Relaxed structures from a DFT study of these cases:
- rutile TiO2 with 1 Ta for Ti and 1 N for O in 8 formula units; lowest arrangement found, stress-free
- anatase TiO2 with 1 Ta for Ti and 1 N for O in 8 formula units; lowest arrangement found, stress-free
- α-PbO2-type TiO2 with 1 Ta for Ti and 1 N for O in 8 formula units; lowest arrangement found, stress-free

They can include metastable forms, forms that only their symmetry keeps from distorting, and reference structures, such as a clean host or a free molecule. Many lattices were held, and may come from another functional. Learned potentials proposed many of the starting structures, and made any amorphous part.

A crystal, started in the rutile structure (1 N, 15 O, 1 Ta and 7 Ti atoms), loosely relaxed in PBEsol with the lattice free:
24
Lattice="4.6345 4.634 0.0027 4.6095 -4.609 0 -4.6237 -0.0142 -5.9284" pbc="T T T"
Ta 2.285 -2.287 -4.496
O 0.847 -0.889 -4.46
O -0.934 0.893 -4.46
O 3.708 0.946 -4.455
O 0.898 3.756 -4.454
Ti 2.324 2.395 -4.414
O 3.183 -1.377 -2.962
Ti 4.611 0.071 -2.988
O 1.378 1.424 -3.033
O 3.194 3.242 -2.991
O 1.352 -3.208 -2.931
Ti 0.044 0.083 -2.941
O 3.697 -3.668 -1.519
O 0.894 -0.865 -1.517
O 5.472 -0.873 -1.499
O 3.689 0.911 -1.496
Ti 2.325 2.38 -1.48
Ti 2.308 -2.256 -1.433
Ti 4.65 0.077 -0.059
O 5.988 -3.183 -0.043
O 3.178 -1.384 -0.014
N 7.814 -1.357 -0.046
Ti 9.157 -0.006 -0.009
O 6.002 1.439 -0.022

A crystal, started in the rutile structure (TaTi7NO15), loosely relaxed in PBEsol with the lattice free:
{"group": "Imm2", "cell": {"a": 6.541, "b": 11.853, "c": 6.553}, "sites": [["N", "2b", 0, 0.5, 0.1863], ["O", "2a", 0, 0, 0.1874], ["O", "2a", 0, 0, 0.7985], ["O", "2b", 0, 0.5, 0.7998], ["O", "4d", 0, 0.2465, 0.7977], ["O", "4d", 0, 0.2505, 0.1894], ["O", "8e", 0.1938, 0.1249, 0.4922], ["O", "8e", 0.197, 0.3731, 0.4994], ["Ta", "2b", 0, 0.5, 0.4853], ["Ti", "2a", 0, 0, 0.5151], ["Ti", "4d", 0, 0.1276, 0.0107], ["Ti", "4d", 0, 0.2439, 0.5108], ["Ti", "4d", 0, 0.3781, 0.9993]]}

A crystal, started in the rutile structure (TaTi7NO15), loosely relaxed in PBEsol with the lattice free:
{"group": "Cm", "cell": {"a": 13.54, "b": 6.518, "c": 6.554, "beta": 118.9}, "sites": [["N", "2a", 0.3836, 0.5, 0.6941], ["O", "2a", 0.1268, 0.5, 0.8339], ["O", "2a", 0.1295, 0.5, 0.4415], ["O", "2a", 0.1321, 0, 0.9445], ["O", "2a", 0.1355, 0, 0.3399], ["O", "2a", 0.3808, 0, 0.1942], ["O", "2a", 0.3816, 0, 0.5859], ["O", "2a", 0.3833, 0.5, 0.0877], ["O", "4b", 0.0061, 0.3065, 0.0168], ["O", "4b", 0.0077, 0.1959, 0.5115], ["O", "4b", 0.2555, 0.3048, 0.2601], ["O", "4b", 0.2558, 0.1932, 0.7671], ["Ta", "2a", 0.2589, 0.5, 0.766], ["Ti", "2a", 0.0005, 0.5, 0.5021], ["Ti", "2a", 0.0046, 0, 0.0035], ["Ti", "2a", 0.1278, 0, 0.6209], ["Ti", "2a", 0.1318, 0.5, 0.1339], ["Ti", "2a", 0.2521, 0, 0.2497], ["Ti", "2a", 0.3807, 0.5, 0.4003], ["Ti", "2a", 0.3848, 0, 0.882]]}

A crystal, started in the rutile structure (TaTi7NO15), loosely relaxed in PBEsol with the lattice free:
{"group": "Cm", "cell": {"a": 13.541, "b": 6.542, "c": 6.536, "beta": 118.74}, "sites": [["N", "2a", 0.3751, 0, 0.5653], ["O", "2a", 0.1191, 0, 0.9179], ["O", "2a", 0.123, 0, 0.313], ["O", "2a", 0.1242, 0.5, 0.8133], ["O", "2a", 0.1274, 0.5, 0.425], ["O", "2a", 0.3718, 0.5, 0.6692], ["O", "2a", 0.3726, 0.5, 0.0616], ["O", "2a", 0.3742, 0, 0.1754], ["O", "4b", 0.247, 0.1955, 0.7453], ["O", "4b", 0.2497, 0.304, 0.2409], ["O", "4b", 0.4975, 0.1974, 0.9959], ["O", "4b", 0.499, 0.3066, 0.4915], ["Ta", "2a", 0.1238, 0.5, 0.1181], ["Ti", "2a", 0.0028, 0, 0.0142], ["Ti", "2a", 0.124, 0, 0.6367], ["Ti", "2a", 0.2519, 0.5, 0.7471], ["Ti", "2a", 0.2558, 0, 0.2573], ["Ti", "2a", 0.3678, 0, 0.8484], ["Ti", "2a", 0.38, 0.5, 0.3843], ["Ti", "2a", 0.4928, 0, 0.4862]]}

A crystal, started in the rutile structure (TaTi7NO15), loosely relaxed in PBEsol with the lattice free:
{"group": "Imm2", "cell": {"a": 6.54, "b": 11.87, "c": 6.534}, "sites": [["N", "2b", 0, 0.5, 0.6962], ["O", "2a", 0, 0, 0.306], ["O", "2a", 0, 0, 0.6956], ["O", "2b", 0, 0.5, 0.308], ["O", "4d", 0, 0.245, 0.3034], ["O", "4d", 0, 0.2491, 0.6968], ["O", "8e", 0.1953, 0.3747, 0.0052], ["O", "8e", 0.1956, 0.1269, 0.9972], ["Ta", "2a", 0, 0, 0.0089], ["Ti", "2b", 0, 0.5, 0.9873], ["Ti", "4d", 0, 0.1306, 0.511], ["Ti", "4d", 0, 0.2559, 0.0121], ["Ti", "4d", 0, 0.3808, 0.5043]]}

A crystal, started in the rutile structure (TaTi7NO15), relaxed in PBEsol with the lattice free:
{"group": "Cm", "cell": {"a": 13.556, "b": 6.519, "c": 6.557, "beta": 118.88}, "sites": [["N", "2a", 0.5, 0, 0.8084], ["O", "2a", 0.2461, 0, 0.9493], ["O", "2a", 0.2488, 0.5, 0.0562], ["O", "2a", 0.2502, 0, 0.5564], ["O", "2a", 0.2525, 0.5, 0.4531], ["O", "2a", 0.4966, 0.5, 0.3035], ["O", "2a", 0.4988, 0.5, 0.7007], ["O", "2a", 0.4993, 0, 0.1967], ["O", "4b", 0.1242, 0.1931, 0.1316], ["O", "4b", 0.1245, 0.3052, 0.624], ["O", "4b", 0.3731, 0.3062, 0.8789], ["O", "4b", 0.3736, 0.1956, 0.3743], ["Ta", "2a", 0.1243, 0, 0.622], ["Ti", "2a", 0.0012, 0, 0.9978], ["Ti", "2a", 0.118, 0.5, 0.1201], ["Ti", "2a", 0.2499, 0, 0.2474], ["Ti", "2a", 0.2541, 0.5, 0.7497], ["Ti", "2a", 0.3648, 0.5, 0.3607], ["Ti", "2a", 0.383, 0, 0.8838], ["Ti", "2a", 0.4968, 0, 0.5148]]}

A crystal, started in the rutile structure (TaTi7NO15), relaxed in r2SCAN+rVV10 with the lattice free:
{"group": "Cm", "cell": {"a": 13.588, "b": 6.511, "c": 6.542, "beta": 118.74}, "sites": [["N", "2a", 0.4999, 0, 0.8076], ["O", "2a", 0.2461, 0, 0.9491], ["O", "2a", 0.2489, 0.5, 0.0561], ["O", "2a", 0.25, 0, 0.556], ["O", "2a", 0.2524, 0.5, 0.4531], ["O", "2a", 0.4971, 0.5, 0.3037], ["O", "2a", 0.4987, 0.5, 0.7002], ["O", "2a", 0.4994, 0, 0.1966], ["O", "4b", 0.1243, 0.1932, 0.1315], ["O", "4b", 0.1247, 0.305, 0.6238], ["O", "4b", 0.3732, 0.3062, 0.8791], ["O", "4b", 0.3735, 0.1958, 0.3737], ["Ta", "2a", 0.1244, 0, 0.6235], ["Ti", "2a", 0.0008, 0, 0.9998], ["Ti", "2a", 0.118, 0.5, 0.1189], ["Ti", "2a", 0.2495, 0, 0.2481], ["Ti", "2a", 0.2538, 0.5, 0.7504], ["Ti", "2a", 0.365, 0.5, 0.3625], ["Ti", "2a", 0.3831, 0, 0.8833], ["Ti", "2a", 0.4966, 0, 0.5131]]}

A crystal, started in the rutile structure (TaTi7NO15), relaxed in LDA with the lattice free:
{"group": "Cm", "cell": {"a": 13.457, "b": 6.466, "c": 6.495, "beta": 118.83}, "sites": [["N", "2a", 0.0002, 0.5, 0.8075], ["O", "2a", 0.2469, 0, 0.9499], ["O", "2a", 0.2487, 0.5, 0.0551], ["O", "2a", 0.2507, 0, 0.5557], ["O", "2a", 0.2521, 0.5, 0.453], ["O", "2a", 0.4965, 0.5, 0.302], ["O", "2a", 0.498, 0.5, 0.6994], ["O", "2a", 0.4997, 0, 0.1978], ["O", "4b", 0.1244, 0.1934, 0.1311], ["O", "4b", 0.1247, 0.3053, 0.6236], ["O", "4b", 0.3733, 0.3057, 0.8788], ["O", "4b", 0.3736, 0.1963, 0.3737], ["Ta", "2a", 0.1244, 0, 0.6237], ["Ti", "2a", 0.0004, 0, 0.0005], ["Ti", "2a", 0.1185, 0.5, 0.1198], ["Ti", "2a", 0.2493, 0, 0.2484], ["Ti", "2a", 0.2534, 0.5, 0.7521], ["Ti", "2a", 0.3652, 0.5, 0.3645], ["Ti", "2a", 0.3831, 0, 0.8833], ["Ti", "2a", 0.4962, 0, 0.5113]]}

A crystal, started in the columbite structure (1 N, 15 O, 1 Ta and 7 Ti atoms), loosely relaxed in PBEsol with the lattice free:
24
Lattice="0.0063 0.0064 4.9128 4.5641 5.5219 0.013 -4.5703 5.5272 0.0013" pbc="T T T"
O -1.239 2.121 0.416
O -1.037 4.867 0.422
O 3.526 4.88 0.408
O -1.269 7.672 0.396
Ti 0.014 0.971 1.215
Ti -2.309 3.749 1.241
Ti 2.262 3.742 1.181
Ta -0.044 6.503 1.298
O 1.222 2.13 2.045
O -3.534 4.881 2.063
O 1.049 4.884 2.055
O 1.262 7.672 2.1
O -1.241 3.405 2.862
N -1.063 6.159 2.913
O 3.531 6.184 2.874
O -1.245 8.972 2.854
Ti -2.315 7.352 3.647
Ti -0.055 4.585 3.653
Ti 2.339 7.324 3.737
Ti -0.019 10.086 3.698
O 1.244 3.467 4.533
O -3.54 6.203 4.528
O 1.09 6.189 4.525
O 1.242 8.963 4.554

A crystal, started in the columbite structure (1 N, 15 O, 1 Ta and 7 Ti atoms), loosely relaxed in PBEsol with the lattice free:
24
Lattice="-0.0028 -0.0054 4.9139 4.5666 5.5298 -0.0086 -4.5687 5.5315 -0.0034" pbc="T T T"
O -1.253 2.108 0.387
O -1.052 4.846 0.388
O 3.538 4.913 0.373
N -1.253 7.63 0.392
Ti -0.018 0.993 1.225
Ti -2.278 3.704 1.213
Ta 2.326 3.672 1.184
Ti -0.016 6.489 1.202
O 1.21 2.109 2.05
O -3.524 4.867 2.048
O 1.247 7.629 2.048
O 1.011 4.848 2.063
O -1.26 3.412 2.842
O -1.046 6.164 2.846
O 3.519 6.182 2.83
O -1.232 8.97 2.869
Ti -0.056 4.574 3.649
Ti -2.249 7.293 3.729
Ti 2.255 7.297 3.652
Ti 0.074 10.119 3.652
O 1.205 3.415 4.477
O -3.541 6.165 4.515
O 1.051 6.165 4.5
O 1.244 8.947 4.493

A crystal, started in the columbite structure (1 N, 15 O, 1 Ta and 7 Ti atoms), loosely relaxed in PBEsol with the lattice free:
24
Lattice="0.0157 -0.0024 4.9189 4.5771 5.5295 0.0118 -4.5669 5.521 -0.0173" pbc="T T T"
N -1.235 2.127 0.417
O -1.03 4.896 0.39
O 3.535 4.857 0.412
O -1.255 7.654 0.377
Ti -0.028 0.942 1.216
Ti -2.242 3.655 1.163
Ti 2.336 3.74 1.232
Ta 0.019 6.507 1.231
O 1.257 2.101 2.066
O -3.517 4.83 2.058
O 1.043 4.872 2.063
O 1.248 7.659 2.079
O -1.23 8.939 2.826
O -1.222 3.433 2.859
O -1.042 6.168 2.871
O 3.561 6.17 2.873
Ti -2.36 7.335 3.638
Ti 0.056 10.085 3.616
Ti 0.011 4.509 3.696
Ti 2.412 7.362 3.767
O 1.269 3.414 4.518
O -3.498 6.166 4.492
O 1.076 6.162 4.521
O 1.258 8.949 4.52

A crystal, started in the columbite structure (1 N, 15 O, 1 Ta and 7 Ti atoms), loosely relaxed in PBEsol with the lattice free:
24
Lattice="0.0137 -0.0049 4.9159 4.5614 5.5219 0.0072 -4.5793 5.5368 -0.0183" pbc="T T T"
O -1.236 2.133 0.374
O -1.025 4.884 0.358
O 3.533 4.884 0.399
O -1.237 7.638 0.372
Ti -2.294 3.733 1.137
Ta -0.006 0.966 1.247
Ti 2.279 3.738 1.223
Ti 0.019 6.477 1.179
O -3.519 4.892 2.021
O 1.059 4.87 2.031
O 1.243 7.615 2.022
O 1.287 2.13 2.057
O -1.192 3.422 2.822
O -1.023 6.186 2.824
O -1.245 8.943 2.821
O 3.532 6.194 2.855
Ti 0.01 4.53 3.66
Ti -2.192 7.344 3.676
Ti 2.17 7.437 3.683
Ti 0.028 10.059 3.663
O 1.271 3.416 4.52
O -3.492 6.201 4.471
O 1.054 6.163 4.495
N 1.25 8.935 4.491

A crystal, started in the columbite structure (1 N, 15 O, 1 Ta and 7 Ti atoms), loosely relaxed in PBEsol with the lattice free:
24
Lattice="-0.0038 0.0044 4.9211 4.5742 5.5288 0.0014 -4.5687 5.5243 0.0085" pbc="T T T"
O -1.217 2.114 0.424
O -1.025 4.875 0.425
O 3.553 4.879 0.399
O -1.227 7.61 0.423
Ti 0.127 0.927 1.162
Ti -2.268 3.773 1.233
Ti 2.342 3.728 1.297
Ti -0.067 6.476 1.287
O 1.254 2.106 2.054
O -3.493 4.882 2.062
O 1.054 4.88 2.104
O 1.25 7.637 2.067
O -1.236 3.411 2.87
O -1.03 6.161 2.88
O 3.567 6.176 2.866
N -1.221 8.931 2.882
Ti 0.053 4.542 3.704
Ta 2.307 7.323 3.709
Ti -2.211 7.438 3.65
Ti -0.025 10.092 3.7
O 1.232 3.428 4.528
O -3.506 6.212 4.544
O 1.285 8.945 4.543
O 1.04 6.165 4.558

A crystal, started in the columbite structure (1 N, 15 O, 1 Ta and 7 Ti atoms), relaxed in PBEsol with the lattice free:
24
Lattice="-0.008 -0.0062 4.9121 4.5777 5.5363 -0.0145 -4.5603 5.5218 0.0004" pbc="T T T"
O -1.223 2.131 0.4
O -1.021 4.879 0.4
N 3.57 4.929 0.372
O -1.222 7.624 0.399
Ti -0.052 0.907 1.19
Ti -2.288 3.737 1.241
Ta 2.329 3.74 1.208
Ti 0.048 6.51 1.227
O 1.272 2.087 2.065
O -3.473 4.872 2.055
O 1.039 4.897 2.068
O 1.269 7.64 2.059
O 3.548 6.217 2.838
O -1.229 3.422 2.867
O -1.011 6.174 2.854
O -1.197 8.934 2.86
Ti -2.294 7.286 3.635
Ti -0.061 4.574 3.7
Ti 2.315 7.318 3.699
Ti 0.049 10.118 3.721
O 1.233 3.407 4.485
O -3.483 6.177 4.498
O 1.055 6.191 4.525
O 1.28 8.942 4.515

A crystal, started in the columbite structure (1 N, 15 O, 1 Ta and 7 Ti atoms), loosely relaxed in r2SCAN+rVV10 with the lattice free:
24
Lattice="-0.0076 -0.0066 4.9172 4.5747 5.5381 -0.0145 -4.5573 5.5236 -0.0004" pbc="T T T"
O -1.217 2.136 0.396
O -1.022 4.884 0.398
N 3.565 4.932 0.371
O -1.22 7.631 0.398
Ti -0.049 0.914 1.195
Ti -2.286 3.74 1.242
Ta 2.33 3.748 1.209
Ti 0.045 6.513 1.227
O 1.267 2.093 2.071
O -3.465 4.879 2.059
O 1.043 4.901 2.073
O 1.265 7.646 2.06
O 3.542 6.212 2.839
O -1.223 3.417 2.866
O -1.015 6.172 2.854
O -1.195 8.932 2.859
Ti -2.294 7.286 3.639
Ti -0.058 4.572 3.703
Ti 2.312 7.32 3.701
Ti 0.047 10.117 3.725
O 1.229 3.404 4.495
O -3.477 6.174 4.505
O 1.056 6.19 4.53
O 1.277 8.939 4.52

A crystal, started in the columbite structure (1 N, 15 O, 1 Ta and 7 Ti atoms), loosely relaxed in LDA with the lattice free:
24
Lattice="-0.0097 -0.0054 4.8777 4.5426 5.4842 -0.0151 -4.5262 5.4706 0.003" pbc="T T T"
O -1.214 2.117 0.401
O -1.014 4.836 0.404
N 3.541 4.886 0.363
O -1.216 7.553 0.396
Ti -0.043 0.898 1.185
Ti -2.27 3.693 1.234
Ta 2.309 3.707 1.2
Ti 0.044 6.443 1.22
O 1.258 2.069 2.048
O -3.451 4.832 2.041
O 1.259 7.57 2.045
O 1.025 4.856 2.058
O -1.007 6.115 2.836
O 3.521 6.156 2.819
O -1.189 8.845 2.844
O -1.224 3.386 2.85
Ti -2.275 7.225 3.614
Ti -0.06 4.538 3.678
Ti 2.297 7.255 3.674
Ti 0.05 10.031 3.692
O 1.22 3.371 4.448
O -3.457 6.119 4.471
O 1.043 6.128 4.494
O 1.268 8.855 4.483
